Relaxed point defects in KSiAsTe (P21/c)

Each is one defect in a periodic cell, named by the atoms that it adds and removes. Nearby atoms may have rearranged, and its site needn't be the most stable one. Unless it was free, the lattice is the bulk crystal's, which may come from another functional.

One interstitial K atom (As12K13Si12Te12, charge +1), loosely relaxed in r2SCAN:
49
Lattice="-0.0579 -7.0168 6.8745 -10.9562 0 6.3846 -10.8405 -7.0168 -7.3645" pbc="T T T"
As -9.982 -6.437 -6.026
Si -11.991 -9.876 -2.918
K -14.949 -6.927 -2.336
Te -7.444 -6.846 -2.209
K -7.016 -3.271 -2.124
As -11.708 -7.764 -1.829
Si -9.77 -6.381 -1.544
K -12.49 -4.859 -0.47
Si -11.924 -7.87 0.549
Te -18.495 -10.638 0.751
K -17.813 -7.18 0.757
As -10.008 -6.442 0.868
K -14.991 -10.711 1.091
Si -1.095 -0.754 1.065
Te -7.608 -10.621 1.244
Te -14.264 -7.185 1.195
K -6.898 -7.157 1.268
Te -7.617 -3.63 1.254
As -11.834 -9.988 1.561
K -4.082 -3.646 1.697
As -11.792 -2.794 1.729
Si -9.886 -11.327 1.881
Si -9.896 -4.267 1.956
As -0.937 -2.903 2.076
As -21.031 -11.244 3.784
Si -12.065 -9.786 3.91
Si -12.051 -2.816 4.09
Te -18.483 -13.898 4.169
K -17.98 -10.333 4.211
As -10.137 -11.248 4.254
As -10.127 -4.211 4.325
Te -14.497 -10.226 4.465
K -14.891 -6.748 4.611
Te -7.563 -6.855 4.666
Te -14.389 -3.355 4.7
K -7.033 -3.313 4.72
Si -20.807 -13.36 4.849
As -11.816 -7.705 5.052
K -4.04 -6.831 5.107
Te -3.468 -3.391 5.127
Si -9.887 -6.337 5.354
Si -12.044 -7.737 7.445
As -10.104 -6.4 7.726
K -6.995 -7.185 8.137
Te -14.349 -7.088 8.082
K -15.16 -10.507 8.177
Te -3.462 -7.126 8.576
Si -9.953 -4.26 8.769
As -11.907 -7.693 11.951

One interstitial Si atom (As12K12Si13Te12, charge +4), loosely relaxed in r2SCAN:
49
Lattice="-0.0579 -7.0168 6.8745 -10.9562 0 6.3846 -10.8405 -7.0168 -7.3645" pbc="T T T"
As -10.013 -6.415 -5.97
Si -12.166 -9.897 -3.054
Te -18.4 -6.896 -2.674
Te -7.862 -7.474 -2.27
K -14.591 -6.951 -2.183
Si -9.33 -9.387 -1.353
As -11.365 -8.141 -1.441
Si -9.952 -6.169 -1.386
K -17.806 -7.169 0.717
Te -18.399 -10.547 0.782
Te -8.182 -10.201 0.765
Si -12.008 -7.681 0.875
As -10.061 -6.284 0.987
Si -1.132 -0.699 1.008
Te -7.599 -3.586 1.145
K -14.941 -10.757 1.156
Te -14.348 -7.09 1.271
K -6.824 -6.948 1.358
As -11.784 -2.768 1.65
K -4.066 -3.683 1.672
Te -3.386 -0.137 1.789
Si -10.205 -11.313 1.888
As -12.027 -9.834 1.851
Si -9.864 -4.095 1.991
As -0.897 -2.864 1.992
As -21.13 -11.267 3.751
Si -12.029 -2.75 4.016
K -17.311 -10.749 4.056
Si -11.877 -9.757 4.227
As -9.914 -11.18 4.257
As -10.081 -4.069 4.358
K -6.987 -3.284 4.641
K -14.829 -6.905 4.719
Te -7.531 -6.734 4.686
Te -14.304 -3.388 4.734
K -6.877 -10.045 4.772
Si -20.746 -13.403 4.917
Te -14.061 -10.579 4.923
As -11.737 -7.605 5.14
Te -3.523 -3.424 5.126
K -4.064 -6.867 5.176
Si -9.837 -6.198 5.401
Si -12.008 -7.646 7.515
As -10.038 -6.325 7.788
K -6.959 -7.174 8.137
K -14.903 -10.615 8.196
Te -14.322 -7.085 8.175
Si -9.855 -4.146 8.686
As -11.901 -7.6 11.9

One interstitial Si atom (As12K12Si13Te12, charge +3, atomic moments summing to 0.5 μB), loosely relaxed in r2SCAN:
49
Lattice="-0.0579 -7.0168 6.8745 -10.9562 0 6.3846 -10.8405 -7.0168 -7.3645" pbc="T T T"
As -10.027 -6.414 -5.959
Si -12.137 -9.956 -2.999
Te -18.391 -6.922 -2.615
K -14.511 -6.939 -2.22
Te -7.59 -7.078 -2.093
K -6.869 -3.146 -2.067
Si -9.177 -9.338 -1.509
As -11.246 -8.126 -1.528
Si -9.846 -6.118 -1.41
Te -8.169 -10.17 0.733
Te -18.455 -10.544 0.786
Si -11.946 -7.681 0.773
K -17.814 -7.139 0.802
As -10.026 -6.273 0.963
Si -1.126 -0.743 1.045
K -14.963 -10.731 1.17
Te -14.284 -7.064 1.2
Te -7.612 -3.532 1.236
K -6.826 -6.925 1.407
K -4.074 -3.678 1.677
As -11.82 -2.809 1.664
Si -10.182 -11.276 1.848
As -12.015 -9.812 1.779
Te -3.402 -0.147 1.755
Si -9.884 -4.119 2.009
As -0.922 -2.906 2.035
As -21.164 -11.36 3.754
K -17.384 -10.726 4.035
Si -12.057 -2.798 4.034
As -9.973 -11.128 4.23
Si -11.934 -9.745 4.162
As -10.098 -4.106 4.377
K -14.866 -6.905 4.671
Te -7.541 -6.795 4.736
Te -14.354 -3.412 4.709
K -7.005 -3.311 4.7
Si -20.762 -13.447 4.928
Te -14.143 -10.53 4.854
As -11.78 -7.617 5.138
K -4.05 -6.877 5.158
Te -3.529 -3.417 5.151
Si -9.861 -6.241 5.403
Si -12.025 -7.69 7.516
As -10.061 -6.366 7.784
K -14.963 -10.607 8.153
Te -14.336 -7.091 8.155
K -6.973 -7.139 8.197
Si -9.895 -4.207 8.726
As -11.906 -7.668 11.936

Te in place of one K atom (As12K11Si12Te13, charge +1), loosely relaxed in r2SCAN:
48
Lattice="-0.0579 -7.0168 6.8745 -10.9562 0 6.3846 -10.8405 -7.0168 -7.3645" pbc="T T T"
As -10.033 -6.221 -6.1
Si -11.932 -9.789 -2.901
Te -7.472 -6.637 -2.18
K -14.904 -6.869 -2.15
As -11.748 -7.66 -1.836
Si -9.897 -6.225 -1.495
Si -11.957 -7.739 0.558
As -10.019 -6.378 0.865
Si -1.068 -0.748 1.01
K -14.891 -10.681 1.164
Te -7.496 -10.577 1.243
Te -14.263 -7.21 1.225
Te -7.534 -3.661 1.154
K -6.897 -7.162 1.344
As -11.746 -9.878 1.588
Te -19.159 -7.823 1.554
As -11.778 -2.864 1.586
K -3.996 -3.725 1.658
Te -3.347 -0.123 1.731
Si -9.843 -4.224 1.884
Si -9.764 -11.119 1.971
As -0.915 -2.859 2.079
As -20.936 -11.154 3.761
Si -12.002 -9.781 3.967
Si -11.984 -2.78 3.964
Te -18.41 -13.828 4.147
K -17.813 -10.315 4.235
As -10.053 -11.109 4.34
As -10.038 -4.128 4.267
Te -14.291 -10.419 4.641
K -14.871 -6.826 4.581
K -6.909 -3.214 4.591
Si -20.725 -13.314 4.74
K -6.929 -10.135 4.671
Te -7.492 -6.721 4.725
Te -14.287 -3.368 4.652
As -11.784 -7.645 5.011
K -3.975 -6.837 5.098
Te -3.383 -3.405 5.136
Si -9.869 -6.255 5.321
Si -12.026 -7.767 7.387
As -10.089 -6.406 7.697
K -14.935 -10.814 8.046
Te -7.707 -3.603 7.952
K -6.967 -7.253 8.138
Te -14.346 -7.198 8.056
Si -10.003 -4.289 8.751
As -11.836 -7.647 11.89

Te in place of one K atom (As12K11Si12Te13, charge +3), loosely relaxed in r2SCAN:
48
Lattice="-0.0579 -7.0168 6.8745 -10.9562 0 6.3846 -10.8405 -7.0168 -7.3645" pbc="T T T"
As -10.191 -6.231 -6.052
Si -11.98 -9.819 -2.862
Te -7.672 -6.927 -2.499
Te -18.427 -6.95 -2.348
K -6.803 -3.334 -2.18
K -14.894 -6.851 -2.15
As -11.838 -7.669 -1.873
Si -9.969 -6.262 -1.602
Si -11.944 -7.706 0.523
Te -18.668 -10.157 0.648
Te -18.642 -7.141 0.849
As -9.931 -6.438 0.768
Si -1.113 -0.906 1.003
Te -7.524 -10.965 1.24
K -14.926 -10.58 1.172
Te -7.436 -3.756 1.157
Te -14.207 -7.091 1.259
K -6.811 -7.274 1.364
As -11.661 -2.863 1.548
As -11.779 -9.817 1.621
K -4.033 -3.736 1.661
Si -9.759 -4.283 1.832
Si -9.889 -11.125 2.063
As -1.002 -2.951 2.12
As -20.946 -11.149 3.789
Si -11.926 -2.875 3.917
Si -12.034 -9.719 4.015
K -17.806 -10.379 4.186
As -9.966 -4.185 4.213
As -10.088 -11.075 4.4
Te -14.321 -10.39 4.636
K -14.882 -6.834 4.623
K -6.852 -3.432 4.628
Te -14.215 -3.405 4.663
Si -20.887 -13.299 4.767
Te -7.461 -6.918 4.752
As -11.773 -7.59 5.057
K -3.991 -6.87 5.122
Te -3.41 -3.44 5.176
Si -9.8 -6.286 5.305
Si -11.927 -7.726 7.435
As -9.954 -6.343 7.704
K -14.806 -10.697 8.06
Te -14.227 -7.148 8.126
K -6.915 -7.359 8.241
Te -3.331 -7.055 8.626
Si -10.012 -4.217 8.757
As -11.876 -7.744 11.89

Te in place of one K atom (As12K11Si12Te13, charge -1), loosely relaxed in r2SCAN:
48
Lattice="-0.0579 -7.0168 6.8745 -10.9562 0 6.3846 -10.8405 -7.0168 -7.3645" pbc="T T T"
As -9.843 -6.504 -6.028
Si -12.015 -9.885 -2.9
Te -7.571 -6.856 -2.45
K -7.011 -3.336 -2.299
K -15.002 -6.902 -1.892
As -11.804 -7.752 -1.836
Si -9.856 -6.376 -1.629
Si -11.747 -7.895 0.529
Te -18.622 -10.485 0.684
As -9.914 -6.415 0.758
Te -7.811 -10.341 1.105
Si -1.03 -0.75 1.082
K -15.088 -10.661 1.211
K -6.841 -7.009 1.155
Te -7.663 -3.502 1.173
Te -16.135 -7.309 1.42
As -11.903 -10.004 1.58
Te -13.476 -6.459 1.578
As -11.915 -2.933 1.591
K -4.094 -3.615 1.676
Si -9.935 -11.343 1.834
Si -9.937 -4.277 1.839
Te -3.328 -0.077 1.822
As -0.973 -2.913 2.086
As -21.046 -11.262 3.77
Si -12.055 -9.888 3.978
Si -12.071 -2.848 3.984
Te -18.472 -13.82 4.082
K -17.936 -10.25 4.094
As -10.143 -11.269 4.222
As -10.155 -4.259 4.222
Te -7.572 -6.847 4.623
Te -14.406 -3.425 4.637
Te -14.358 -10.484 4.681
K -14.974 -6.927 4.666
K -7.099 -3.216 4.701
Si -20.777 -13.376 4.841
As -11.843 -7.758 5.045
K -4.007 -6.879 5.176
Te -3.504 -3.417 5.165
Si -9.925 -6.36 5.318
Si -12.043 -7.816 7.425
As -10.135 -6.419 7.698
K -15.296 -10.653 8.025
Te -14.343 -7.129 8.123
K -6.977 -7.039 8.094
Si -9.989 -4.275 8.75
As -11.867 -7.751 11.948

Te in place of one K atom (As12K11Si12Te13, charge -3), relaxed in r2SCAN:
48
Lattice="-0.0579 -7.0168 6.8745 -10.9562 0 6.3846 -10.8405 -7.0168 -7.3645" pbc="T T T"
Si -11.903 -7.533 -6
Si -11.976 -9.863 -2.814
As -9.918 -4.32 -2.616
Te -7.5 -6.992 -2.288
K -15.054 -6.986 -2.189
K -6.91 -3.308 -2.143
As -11.752 -7.729 -1.744
Si -9.769 -6.417 -1.511
Te -17.418 -6.582 0.291
As -20.073 -6.517 0.417
Si -11.827 -7.865 0.638
Te -18.604 -10.476 0.882
As -9.956 -6.385 0.881
K -14.962 -10.662 1.23
K -6.802 -6.72 1.164
Te -14.113 -7.21 1.274
Te -7.645 -3.395 1.26
Te -7.628 -9.842 1.413
As -11.648 -10.097 1.537
As -11.897 -2.869 1.636
K -4.013 -3.676 1.686
Te -3.656 -0.23 1.728
Si -9.559 -11.308 1.862
Si -9.936 -4.214 1.866
As -0.96 -2.825 2.188
As -21.066 -11.298 3.865
Si -11.889 -9.971 3.915
Si -12.038 -2.719 4.06
As -10.13 -4.158 4.25
K -17.925 -10.635 4.464
K -14.951 -7.008 4.526
Te -7.592 -6.752 4.578
Te -14.357 -3.487 4.631
Te -14.198 -10.56 4.658
Si -20.767 -13.438 4.919
K -7.046 -3.164 4.904
As -11.785 -7.789 4.962
K -4.001 -6.938 5.105
Te -3.479 -3.483 5.19
Si -9.951 -6.277 5.3
Si -12.041 -7.81 7.348
As -10.192 -6.355 7.668
K -7.017 -6.967 7.882
K -15.187 -10.91 7.997
Te -14.39 -7.224 8.009
Si -10.015 -4.248 8.852
Te -7.98 -7.041 10.944
As -11.925 -7.697 12.187

Te in place of one K atom (As12K11Si12Te13, charge +2, atomic moments summing to 0.5 μB), loosely relaxed in r2SCAN:
48
Lattice="-0.0579 -7.0168 6.8745 -10.9562 0 6.3846 -10.8405 -7.0168 -7.3645" pbc="T T T"
As -10.309 -6.209 -6.085
Si -11.958 -9.8 -2.871
Te -7.57 -6.947 -2.418
Te -18.436 -6.977 -2.257
K -14.89 -6.876 -2.185
K -6.812 -3.361 -2.159
As -11.802 -7.659 -1.864
Si -9.907 -6.275 -1.623
Si -11.931 -7.678 0.528
Te -18.528 -10.249 0.742
As -9.937 -6.385 0.757
Te -18.405 -7.19 0.892
Si -1.229 -0.781 0.996
K -14.887 -10.634 1.178
Te -14.223 -7.122 1.215
Te -7.416 -3.729 1.195
Te -7.49 -11.03 1.272
K -6.855 -7.299 1.324
As -11.762 -9.785 1.619
As -11.656 -2.817 1.562
K -3.985 -3.758 1.657
Si -9.754 -4.244 1.83
Si -9.907 -11.186 1.985
As -0.97 -2.845 2.113
As -20.943 -11.153 3.773
Si -11.933 -2.836 3.934
Si -12 -9.729 4.009
K -17.795 -10.426 4.244
As -9.976 -4.162 4.208
As -10.065 -11.11 4.332
Te -14.291 -10.402 4.632
K -14.884 -6.853 4.592
Te -14.224 -3.428 4.636
Te -7.497 -6.93 4.736
K -6.851 -3.439 4.673
Si -20.917 -13.29 4.821
As -11.773 -7.598 5.055
K -4.043 -6.885 5.098
Te -3.382 -3.453 5.173
Si -9.822 -6.265 5.294
Si -11.943 -7.693 7.432
As -10.002 -6.269 7.686
K -14.798 -10.721 8.049
Te -14.268 -7.17 8.101
K -7.011 -7.315 8.264
Te -3.553 -7.163 8.586
Si -9.983 -4.136 8.741
As -11.931 -7.705 11.88

Te in place of one K atom (As12K11Si12Te13, charge -2, atomic moments summing to 0.6 μB), loosely relaxed in r2SCAN:
48
Lattice="-0.0579 -7.0168 6.8745 -10.9562 0 6.3846 -10.8405 -7.0168 -7.3645" pbc="T T T"
Si -11.871 -7.641 -6.118
As -9.469 -6.553 -5.922
Si -11.99 -9.873 -2.811
Te -7.467 -6.848 -2.391
K -14.901 -6.941 -2.172
K -6.937 -3.233 -2.135
As -11.716 -7.739 -1.767
Si -9.765 -6.382 -1.56
Te -17.501 -6.804 0.205
Si -11.798 -7.855 0.617
As -9.913 -6.39 0.837
Te -18.63 -10.538 0.869
K -6.802 -6.792 1.142
K -14.961 -10.643 1.202
Te -14.093 -7.219 1.219
Te -7.632 -3.402 1.297
Te -7.647 -9.999 1.351
As -11.698 -10.064 1.55
As -11.893 -2.923 1.615
K -4.023 -3.682 1.676
Te -3.539 -0.181 1.731
Si -9.66 -11.307 1.895
Si -9.915 -4.246 1.871
As -0.955 -2.861 2.183
As -21.054 -11.283 3.891
Si -11.934 -9.936 3.926
Te -18.549 -13.83 3.955
Si -12.04 -2.794 4.025
As -10.01 -11.281 4.28
K -17.934 -10.331 4.349
As -10.124 -4.202 4.26
K -14.913 -6.969 4.51
Te -14.241 -10.524 4.646
Te -14.365 -3.473 4.626
Te -7.542 -6.747 4.652
Si -20.814 -13.412 4.942
K -7.067 -3.145 4.899
As -11.781 -7.773 4.979
K -4.006 -6.934 5.089
Te -3.49 -3.472 5.165
Si -9.913 -6.314 5.337
Si -12.058 -7.843 7.36
As -10.191 -6.407 7.713
K -15.194 -10.948 7.981
Te -14.394 -7.242 8.01
K -7.015 -6.979 8.055
Si -10.021 -4.301 8.865
As -11.92 -7.731 12.089

Te in place of one Si atom (As12K12Si11Te13, charge +2), relaxed in r2SCAN:
48
Lattice="-0.0579 -7.0168 6.8745 -10.9562 0 6.3846 -10.8405 -7.0168 -7.3645" pbc="T T T"
As -9.994 -6.402 -6.006
Si -11.824 -9.993 -3.038
K -15.095 -6.605 -2.256
Te -7.21 -6.732 -2.218
K -6.794 -3.192 -2.212
Te -14.14 -10.107 -2.032
As -12.283 -8.01 -1.86
Te -9.845 -6.297 -1.669
Si -12.09 -7.826 0.562
Te -18.39 -10.682 0.712
K -17.854 -7.224 0.707
As -10.11 -6.477 0.96
Si -1.073 -0.768 1.042
Te -7.578 -10.635 1.149
Te -7.619 -3.715 1.144
Te -14.377 -7.183 1.228
K -14.928 -10.781 1.332
K -6.871 -7.208 1.271
As -11.823 -9.888 1.643
As -11.828 -2.868 1.612
K -4.017 -3.692 1.701
Si -9.867 -11.243 1.807
Te -3.368 -0.188 1.778
Si -9.903 -4.226 1.919
As -0.838 -2.966 1.983
As -20.88 -11.267 3.772
Si -12.046 -9.705 4.011
Si -12.024 -2.791 3.996
Te -18.483 -13.909 4.131
As -9.975 -10.887 4.186
K -17.832 -10.27 4.163
As -10.097 -4.166 4.29
Te -7.529 -6.822 4.632
K -14.777 -6.76 4.691
Te -14.329 -3.339 4.7
K -7.008 -3.299 4.653
Te -14.295 -10.334 4.755
Si -20.781 -13.378 4.865
As -11.774 -7.625 5.081
K -4.017 -6.793 5.192
Si -9.837 -6.283 5.356
Si -12.007 -7.74 7.461
As -10.03 -6.444 7.728
K -14.991 -10.702 8.134
K -6.954 -7.271 8.097
Te -14.302 -7.118 8.176
Si -9.836 -4.313 8.739
As -11.885 -7.676 11.925

Te in place of one Si atom (As12K12Si11Te13, charge +1, atomic moments summing to 0.6 μB), relaxed in r2SCAN:
48
Lattice="-0.0579 -7.0168 6.8745 -10.9562 0 6.3846 -10.8405 -7.0168 -7.3645" pbc="T T T"
As -10.002 -6.38 -6.021
Si -11.985 -9.903 -2.906
Te -6.89 -6.719 -2.304
K -15.055 -6.744 -2.235
K -6.814 -3.225 -2.238
As -12.101 -7.802 -1.817
Te -9.717 -6.424 -1.66
Si -12.098 -7.796 0.575
Te -18.474 -10.649 0.702
K -17.856 -7.199 0.684
As -10.104 -6.502 1.007
Te -7.606 -10.574 1.125
Te -7.631 -3.684 1.14
Si -1.089 -0.743 1.054
K -6.853 -7.159 1.215
K -14.965 -10.74 1.251
Te -14.383 -7.179 1.272
As -11.848 -9.896 1.619
As -11.826 -2.885 1.628
K -4.029 -3.707 1.704
Si -9.88 -11.23 1.804
Te -3.392 -0.15 1.76
Si -9.906 -4.258 1.909
As -0.9 -2.884 2.091
As -20.983 -11.199 3.798
Si -12.039 -9.778 3.995
Si -12.009 -2.796 4.013
Te -18.49 -13.866 4.123
K -17.858 -10.237 4.132
As -9.998 -10.998 4.19
As -10.096 -4.198 4.284
Te -7.512 -6.828 4.637
K -7.015 -3.291 4.644
Te -14.292 -10.395 4.735
K -14.633 -6.763 4.722
Te -14.316 -3.337 4.711
Si -20.795 -13.325 4.855
As -11.705 -7.713 5.099
K -4 -6.794 5.171
Te -3.475 -3.324 5.204
Si -9.822 -6.302 5.37
Si -11.993 -7.765 7.466
As -10.064 -6.399 7.746
K -15.009 -10.722 8.131
K -6.972 -7.231 8.098
Te -14.294 -7.156 8.168
Si -9.922 -4.255 8.775
As -11.869 -7.681 11.935

As in place of one K atom (As13K11Si12Te12, charge +2), loosely relaxed in r2SCAN:
48
Lattice="-0.0579 -7.0168 6.8745 -10.9562 0 6.3846 -10.8405 -7.0168 -7.3645" pbc="T T T"
As -10.116 -6.267 -6.029
Si -11.983 -9.843 -2.853
Te -7.713 -6.94 -2.664
Te -18.378 -6.928 -2.371
K -6.827 -3.37 -2.19
K -14.909 -6.863 -2.137
As -11.844 -7.686 -1.873
Si -9.962 -6.284 -1.653
Si -11.923 -7.711 0.524
Te -18.724 -9.988 0.663
As -9.917 -6.43 0.728
As -18.766 -7.096 0.888
Si -1.09 -0.874 1.054
Te -7.505 -10.998 1.231
K -14.943 -10.568 1.173
Te -7.42 -3.756 1.175
Te -14.182 -7.085 1.263
K -6.831 -7.311 1.374
As -11.765 -9.821 1.613
As -11.654 -2.841 1.565
K -4.034 -3.712 1.661
Si -9.757 -4.285 1.811
Si -9.87 -11.156 2.022
As -1.012 -2.948 2.131
As -20.959 -11.179 3.803
Si -11.911 -2.859 3.942
Si -12.029 -9.723 4.001
K -17.837 -10.383 4.179
As -9.965 -4.203 4.191
As -10.098 -11.097 4.365
Te -14.323 -10.389 4.63
K -14.894 -6.843 4.612
Te -14.213 -3.422 4.647
K -6.878 -3.409 4.688
Si -20.819 -13.329 4.797
Te -7.45 -6.929 4.775
As -11.769 -7.597 5.061
K -3.962 -6.902 5.133
Te -3.421 -3.46 5.179
Si -9.796 -6.291 5.304
Si -11.918 -7.706 7.44
As -9.958 -6.306 7.697
K -14.813 -10.701 8.049
Te -14.233 -7.141 8.122
K -6.944 -7.344 8.304
Te -3.356 -7.07 8.631
Si -9.993 -4.173 8.764
As -11.84 -7.75 11.932

As in place of one K atom (As13K11Si12Te12, charge -2), relaxed in r2SCAN:
48
Lattice="-0.0579 -7.0168 6.8745 -10.9562 0 6.3846 -10.8405 -7.0168 -7.3645" pbc="T T T"
As -9.824 -6.422 -6.075
Si -11.903 -9.849 -2.965
K -14.937 -7.008 -2.221
Te -7.415 -6.887 -2.133
K -6.944 -3.245 -2.13
As -11.808 -7.72 -1.896
Si -9.931 -6.317 -1.677
Si -11.951 -7.789 0.483
As -10.003 -6.41 0.701
Si -1.011 -0.701 1.038
K -14.951 -10.705 1.132
Te -18.284 -9.519 1.101
K -15.06 -3.929 1.135
Te -14.283 -7.257 1.212
Te -7.615 -10.284 1.269
Te -7.56 -3.539 1.317
As -11.788 -9.973 1.438
K -6.92 -6.985 1.445
As -11.888 -3.043 1.547
K -3.832 -3.811 1.633
Te -3.399 -0.174 1.65
Si -9.817 -11.265 1.793
As -17.518 -7.017 1.841
Si -9.885 -4.306 1.84
As -0.748 -2.832 2.055
As -20.9 -11.145 3.739
Si -12.018 -9.892 3.817
Si -12.005 -2.855 3.938
Te -18.377 -13.773 4.182
As -10.079 -11.209 4.178
As -10.127 -4.303 4.227
K -17.788 -10.315 4.337
K -14.927 -6.977 4.49
Te -14.269 -10.594 4.587
Te -14.331 -3.464 4.614
Si -20.736 -13.272 4.791
Te -7.558 -6.777 4.828
As -11.861 -7.802 4.929
K -3.948 -6.95 5.05
K -7.112 -3.193 4.979
Te -3.391 -3.505 5.06
Si -9.999 -6.387 5.429
Si -12.115 -7.95 7.3
As -10.452 -6.326 7.727
Te -14.499 -7.417 7.959
K -7.287 -7.054 8.205
Si -9.609 -4.076 8.678
As -11.783 -7.727 11.898

As in place of one K atom (As13K11Si12Te12, charge -4), loosely relaxed in r2SCAN:
48
Lattice="-0.0579 -7.0168 6.8745 -10.9562 0 6.3846 -10.8405 -7.0168 -7.3645" pbc="T T T"
Si -11.944 -7.485 -5.966
Si -11.986 -9.848 -2.816
Te -7.53 -6.994 -2.27
K -15.123 -7.023 -2.182
K -6.939 -3.309 -2.086
As -11.795 -7.707 -1.739
Si -9.806 -6.391 -1.523
As -17.484 -6.455 0.093
As -19.769 -6.488 0.401
Si -11.884 -7.836 0.649
Te -18.569 -10.444 0.921
As -10.015 -6.33 0.869
K -6.852 -6.658 1.138
K -14.874 -10.729 1.219
Te -14.22 -7.251 1.228
Te -7.665 -3.334 1.294
Te -7.55 -9.785 1.511
As -11.59 -10.037 1.551
K -4.024 -3.678 1.675
As -11.924 -2.82 1.654
Te -3.737 -0.264 1.725
Si -9.491 -11.297 1.829
Si -9.964 -4.162 1.869
As -0.974 -2.798 2.186
As -21.094 -11.295 3.852
Si -11.888 -9.956 3.913
Si -12.08 -2.687 4.082
As -9.982 -11.332 4.232
As -10.164 -4.125 4.251
K -14.982 -7.089 4.502
K -17.955 -10.779 4.589
Te -7.619 -6.723 4.593
Te -14.393 -3.532 4.617
Te -14.196 -10.603 4.653
K -7.092 -3.152 4.927
Si -20.782 -13.417 4.99
As -11.79 -7.774 4.979
K -4.032 -6.979 5.103
Te -3.502 -3.51 5.16
Si -9.98 -6.234 5.312
Si -12.066 -7.761 7.362
As -10.21 -6.297 7.678
K -7.049 -6.88 7.897
K -15.222 -10.956 7.974
Te -14.439 -7.221 7.993
Si -10.006 -4.19 8.853
Te -8.08 -7.096 10.906
As -11.946 -7.675 12.22

As in place of one K atom (As13K11Si12Te12, charge +1, atomic moments summing to 0.5 μB), loosely relaxed in r2SCAN:
48
Lattice="-0.0579 -7.0168 6.8745 -10.9562 0 6.3846 -10.8405 -7.0168 -7.3645" pbc="T T T"
As -10.108 -6.35 -6.003
Si -11.979 -9.834 -2.87
Te -7.593 -6.933 -2.562
Te -18.388 -6.917 -2.347
K -14.93 -6.887 -2.17
K -6.822 -3.361 -2.168
As -11.828 -7.682 -1.876
Si -9.927 -6.292 -1.677
Si -11.931 -7.708 0.516
As -9.942 -6.391 0.711
Te -18.602 -10.03 0.767
As -18.427 -7.12 1.042
Si -1.191 -0.746 1.049
K -14.933 -10.631 1.176
Te -14.226 -7.144 1.21
Te -7.416 -3.738 1.198
Te -7.467 -11.027 1.282
K -6.878 -7.336 1.348
As -11.756 -9.828 1.586
As -11.657 -2.799 1.56
K -3.999 -3.738 1.653
Si -9.766 -4.256 1.8
Si -9.884 -11.234 1.946
As -0.992 -2.851 2.116
As -20.972 -11.183 3.802
Si -11.924 -2.814 3.943
Si -11.989 -9.741 3.974
K -17.831 -10.424 4.237
As -9.984 -4.178 4.176
As -10.063 -11.123 4.301
Te -14.28 -10.41 4.62
K -14.897 -6.873 4.57
Te -14.223 -3.443 4.615
K -6.899 -3.369 4.738
Te -7.474 -6.912 4.772
Si -20.842 -13.326 4.869
As -11.764 -7.606 5.038
K -4.007 -6.909 5.111
Te -3.418 -3.472 5.172
Si -9.818 -6.261 5.291
Si -11.934 -7.676 7.419
As -10.007 -6.231 7.676
K -14.803 -10.747 8.028
Te -14.274 -7.172 8.081
K -7.041 -7.303 8.346
Te -3.558 -7.159 8.595
Si -9.972 -4.091 8.761
As -11.889 -7.709 11.932

As in place of one K atom (As13K11Si12Te12, charge -1, atomic moments summing to 0.5 μB), loosely relaxed in r2SCAN:
48
Lattice="-0.0579 -7.0168 6.8745 -10.9562 0 6.3846 -10.8405 -7.0168 -7.3645" pbc="T T T"
As -9.831 -6.458 -6.009
Si -11.988 -9.836 -2.909
K -6.879 -3.354 -2.251
K -14.997 -6.933 -2.111
Te -7.426 -6.914 -2.119
As -11.851 -7.7 -1.876
Si -9.951 -6.31 -1.689
Si -11.965 -7.747 0.509
Te -18.587 -10.393 0.744
As -10.023 -6.367 0.687
Te -7.604 -10.451 1.137
Si -1.028 -0.69 1.07
K -15.003 -10.617 1.185
Te -7.537 -3.566 1.205
Te -14.276 -7.197 1.309
K -6.916 -7.097 1.34
As -11.785 -9.916 1.5
As -11.811 -2.878 1.577
K -4.008 -3.68 1.654
Si -9.84 -11.271 1.803
Si -9.861 -4.253 1.797
As -17.411 -7.14 1.941
As -0.939 -2.848 2.08
As -21.006 -11.203 3.789
Si -11.981 -9.831 3.882
Si -11.988 -2.81 3.968
Te -18.453 -13.861 4.131
As -10.056 -11.185 4.189
K -17.836 -10.339 4.151
As -10.077 -4.221 4.186
Te -14.247 -10.501 4.648
K -14.925 -6.931 4.568
Te -7.524 -6.85 4.701
Te -14.295 -3.434 4.655
K -7.024 -3.267 4.739
Si -20.752 -13.334 4.861
As -11.794 -7.713 4.998
K -3.965 -6.891 5.142
Te -3.465 -3.462 5.105
Si -9.892 -6.31 5.312
Si -12.032 -7.772 7.38
As -10.134 -6.351 7.684
K -15.033 -10.834 8.047
Te -14.36 -7.173 8.059
K -6.995 -7.063 8.139
Te -3.424 -7.114 8.619
Si -9.96 -4.206 8.763
As -11.826 -7.711 11.938

As in place of one K atom (As13K11Si12Te12, charge -3, atomic moments summing to 0.5 μB), loosely relaxed in r2SCAN:
48
Lattice="-0.0579 -7.0168 6.8745 -10.9562 0 6.3846 -10.8405 -7.0168 -7.3645" pbc="T T T"
Si -11.975 -7.515 -5.969
Si -11.995 -9.857 -2.81
Te -7.518 -6.899 -2.405
K -15.087 -6.968 -2.147
K -6.926 -3.228 -2.099
As -11.787 -7.699 -1.78
Si -9.812 -6.355 -1.573
As -17.681 -6.768 0.023
As -20.045 -6.561 0.439
Si -11.889 -7.829 0.602
As -10.014 -6.352 0.829
Te -18.588 -10.456 0.916
K -6.866 -6.768 1.13
K -15.114 -3.959 1.097
K -14.865 -10.795 1.228
Te -14.223 -7.266 1.191
Te -7.646 -3.397 1.311
Te -7.504 -9.941 1.423
As -11.611 -10.022 1.532
As -11.912 -2.863 1.649
K -3.985 -3.739 1.704
Te -3.737 -0.316 1.743
Si -9.542 -11.293 1.825
Si -9.95 -4.205 1.878
As -0.952 -2.817 2.2
As -21.059 -11.263 3.919
Si -11.894 -9.912 3.899
Si -12.062 -2.699 4.073
As -9.978 -11.269 4.229
As -10.156 -4.144 4.264
K -17.929 -10.415 4.414
K -14.949 -7 4.511
Te -14.197 -10.56 4.63
Te -7.613 -6.72 4.604
Te -14.381 -3.477 4.629
K -7.082 -3.095 4.934
Si -20.78 -13.41 4.991
As -11.798 -7.753 4.984
K -4.048 -6.94 5.126
Te -3.494 -3.478 5.201
Si -9.964 -6.252 5.341
Si -12.077 -7.798 7.367
As -10.233 -6.322 7.712
Te -14.447 -7.281 8.013
K -7.096 -6.976 7.964
Si -9.999 -4.222 8.898
Te -7.797 -6.836 11.163
As -11.947 -7.674 12.195
